Relaxed structures from a DFT study of gaseous TeO(OH)2; name: dihydroxooxotellurium

They can include metastable forms and fragments. An ion may have rearranged or come apart. Learned potentials proposed many of the starting structures.

The neutral form of TeO(OH)2 (2 H, 3 O and 1 Te atoms, singlet), relaxed in ωB97X-D3(BJ):
6
pbc="F F F"
Te -0.924 0.364 -0.22
O 0.25 1.692 -0.253
O -0.508 -0.429 1.479
H 0.332 -0.067 1.795
O -0.034 -0.92 -1.336
H 0.883 -0.64 -1.465

The cation of TeO(OH)2 (2 H, 3 O and 1 Te atoms, charge +1, doublet), relaxed in ωB97X-D3(BJ):
6
pbc="F F F"
Te 0.778 -0.587 -0.139
O -0.443 -1.676 0.845
O 1.023 0.856 0.995
H 0.237 1.38 1.226
O -0.552 0.275 -1.136
H -1.043 -0.248 -1.791

The anion of TeO(OH)2 (2 H, 3 O and 1 Te atoms, charge -1, doublet), relaxed in ωB97X-D3(BJ):
6
pbc="F F F"
Te -0.457 -0.405 0.127
O 0.873 0.783 -0.245
O -0.497 0.283 2.113
H 0.183 0.965 2.137
O -0.398 -1.078 -1.863
H 0.296 -0.547 -2.269
